Relaxed structures from a DFT study of a free-standing 0.61 nm thick (110) film of NiAl (Pm-3m); 3 atomic layers, with 8.6 N atoms/nm² adsorbed in an ordered layer on the top face

They can include metastable forms, forms that only their symmetry keeps from distorting, and reference structures, such as a clean host or a free molecule. Many lattices were held, and may come from another functional.

A film (3 Al, 1 N and 3 Ni atoms), relaxed in PBEsol:
7
Lattice="2.8616 0 0 0 4.0469 0 0 0 19" pbc="T T F"
Al 1.436 1.741 7.478
Ni 0.005 3.757 7.64
Al 1.436 3.784 9.534
Ni 0.005 1.763 9.638
Ni 0.004 3.981 11.613
Al 1.435 1.815 11.723
N 1.435 3.441 12.632

A film (3 Al, 1 N and 3 Ni atoms), relaxed in PBEsol:
7
Lattice="2.8616 0 0 0 4.0469 0 0 0 19" pbc="T T F"
Al 1.474 1.979 7.442
Ni 0.043 4.013 7.535
Al 1.472 3.953 9.42
Ni 0.041 1.954 9.609
Ni 0.038 4.013 11.29
Al 1.464 2.126 11.938
N 0.033 1.232 12.551

A film (3 Al, 1 N and 3 Ni atoms), relaxed in r2SCAN:
7
Lattice="2.8616 0 0 0 4.0469 0 0 0 19" pbc="T T F"
Al 1.435 1.945 7.425
Ni 0.005 3.957 7.514
Al 1.435 4.013 9.394
Ni 0.005 1.965 9.581
Ni 0.005 3.948 11.266
Al 1.435 1.79 11.917
N 0.005 2.666 12.522
